Relaxed structures: R-3c GaBO3(10-14) on Pm-3m SrTiO3(110)

2 cells of GaBO3(10-14) on 3 of SrTiO3(110), with [20-2-1] along [1-11]; the film is strained by +4.5% and −4.5% in the plane and +0.5% along its normal. The learned potential PET-MAD placed the film on the substrate, for up to three pairs of terminations. DFT then relaxed up to 6 Å on each side of the interface, with the rest of the substrate held and the rest of the film rigid, and the same atoms of each slab alone.

The strained slab of R-3c GaBO3(10-14) alone (28 B, 28 Ga and 84 O atoms), relaxed in r2SCAN+rVV10:
140
Lattice="3.902 5.5182 0 -7.804 5.5182 0 0 0 30.72" pbc="T T F"
O -1.066 1.975 6.6
O -4.969 4.729 6.601
O -0.494 5.699 6.602
O -4.395 8.462 6.604
B -2.184 1.732 7.303
O -3.348 2.561 7.256
O 0.825 3.744 7.255
B -6.085 4.484 7.305
B -0.346 4.565 7.304
O -7.248 5.316 7.256
O -3.077 6.507 7.257
B -4.248 7.327 7.305
Ga 0.58 1.774 7.508
Ga 2.677 4.433 7.509
Ga -3.323 4.536 7.511
Ga -1.223 7.188 7.51
O -1.395 4.202 8.182
O 1.725 6.142 8.183
O -5.296 6.966 8.183
O -2.179 8.894 8.184
O -0.068 1.93 9.304
O -3.969 4.689 9.307
O -0.863 6.63 9.306
O -4.763 9.39 9.303
O -2.744 2.764 10.041
Ga -0.974 3.594 10.039
O 0.818 4.382 10.04
O -6.65 5.524 10.042
Ga 1.009 6.33 10.037
Ga -4.879 6.353 10.039
O -3.087 7.142 10.04
Ga -2.893 9.089 10.038
B 0.021 0.807 10.09
B -3.877 3.565 10.091
B 1.952 3.582 10.09
B -1.954 6.341 10.091
O -1.871 5.231 10.888
O 2.85 6.03 10.888
O -5.772 7.99 10.889
O -1.05 8.792 10.887
O -0.572 2.933 11.894
O -4.474 5.692 11.894
O 0.254 6.496 11.893
O -3.648 9.255 11.893
B -1.642 2.643 12.704
Ga 1.304 2.642 12.713
O -2.774 3.458 12.711
O 1.474 4.587 12.698
B -5.544 5.402 12.704
Ga -2.598 5.401 12.713
B 0.337 5.391 12.701
Ga 3.252 5.401 12.713
O -6.676 6.217 12.711
O -2.428 7.346 12.698
B -3.565 8.15 12.701
Ga -0.65 8.16 12.713
O -1.554 1.549 13.531
O -5.456 4.308 13.531
O -0.721 5.106 13.53
O -4.622 7.865 13.53
O 0.577 2.814 14.543
O -3.325 5.573 14.543
O -0.249 7.528 14.545
O -4.151 10.287 14.545
O -2.105 3.664 15.348
O -6.007 6.423 15.348
Ga -2.275 1.719 15.364
B 0.66 1.709 15.352
Ga -6.177 4.478 15.364
B -3.242 4.468 15.352
Ga -0.327 4.478 15.363
B 2.583 4.479 15.355
O 1.451 5.294 15.362
Ga -4.229 7.237 15.363
B -1.319 7.238 15.355
O -2.452 8.053 15.362
O -0.398 1.424 16.181
O -4.3 4.183 16.181
O -1.232 6.144 16.182
O -5.133 8.903 16.182
O 0.074 3.846 17.195
O -3.828 6.605 17.195
O 0.9 7.409 17.194
O -3.002 10.168 17.194
Ga -0.004 0.796 18.014
Ga -3.906 3.555 18.014
B -0.996 3.556 18.006
Ga 1.95 3.555 18.014
O -2.129 4.371 18.012
O 2.12 5.501 17.999
B -4.898 6.316 18.006
Ga -1.952 6.314 18.014
B 0.982 6.304 18.002
O -6.03 7.13 18.012
O -1.782 8.26 17.999
B -2.92 9.063 18.002
O -0.908 2.462 18.832
O -4.81 5.221 18.832
O -0.075 6.02 18.832
O -3.977 8.779 18.832
O -3.503 2.93 19.836
O 1.224 3.729 19.837
O -7.405 5.689 19.836
O -2.678 6.488 19.837
B 1.304 2.622 20.637
B -2.598 5.382 20.637
B 3.232 5.396 20.638
B -0.67 8.156 20.638
Ga -1.656 2.635 20.688
O -1.462 4.582 20.686
Ga -5.558 5.394 20.688
Ga 0.33 5.37 20.686
O 2.101 6.2 20.688
O -5.364 7.341 20.686
Ga -3.572 8.129 20.686
O -1.801 8.96 20.688
O 0.217 2.334 21.425
O -3.685 5.093 21.425
O -0.578 7.034 21.425
O -4.48 9.793 21.425
O -2.37 2.822 22.547
O 0.743 4.759 22.547
O -6.272 5.581 22.547
O -3.159 7.518 22.547
Ga 0.571 1.774 23.223
Ga 2.675 4.424 23.223
Ga -3.331 4.533 23.223
Ga -1.227 7.183 23.223
B -2.362 1.715 23.426
B -0.304 4.399 23.425
B -6.264 4.474 23.426
B -4.206 7.158 23.425
O -1.2 0.883 23.483
O -5.102 3.642 23.483
O -1.476 5.217 23.481
O -5.378 7.976 23.481
O -0.156 3.268 24.137
O -4.058 6.028 24.137
O 0.425 6.999 24.137
O -3.477 9.758 24.137
